Relaxed crystal structures

NaSrBr3 (R-3), relaxed in r2SCAN+rVV10:
{"group": "R-3", "cell": {"a": 7.59, "c": 19.98}, "sites": [["Na", "6c", 0, 0, 0.1491], ["Sr", "6c", 0, 0, 0.3497], ["Br", "18f", 0.0046, 0.3056, 0.7518]]}

NaCdCl3 (R-3), relaxed in r2SCAN+rVV10:
{"group": "R-3", "cell": {"a": 6.729, "c": 18.507}, "sites": [["Na", "6c", 0, 0, 0.1476], ["Cd", "6c", 0, 0, 0.3436], ["Cl", "18f", -0.018, 0.2998, 0.7474]]}

NaGeCl3 (R-3), relaxed in r2SCAN+rVV10:
{"group": "R-3", "cell": {"a": 6.635, "c": 20.372}, "sites": [["Na", "6c", 0, 0, 0.1646], ["Ge", "6c", 0, 0, 0.364], ["Cl", "18f", -0.022, 0.3318, 0.7555]]}

NaCdCl3 (R-3), no spin, relaxed in r2SCAN+rVV10:
{"group": "R-3", "cell": {"a": 6.728, "c": 18.511}, "sites": [["Na", "6c", 0, 0, 0.1477], ["Cd", "6c", 0, 0, 0.3435], ["Cl", "18f", 0.0155, 0.3668, 0.9192]]}

NaGeCl3 (Pnma), relaxed in r2SCAN+rVV10:
{"group": "Pnma", "cell": {"a": 7.718, "b": 9.721, "c": 6.534}, "sites": [["Na", "4a", 0, 0, 0], ["Ge", "4c", 0.0177, 0.25, 0.4728], ["Cl", "4c", 0.4177, 0.25, 0.6872], ["Cl", "8d", 0.1737, 0.5747, 0.645]]}
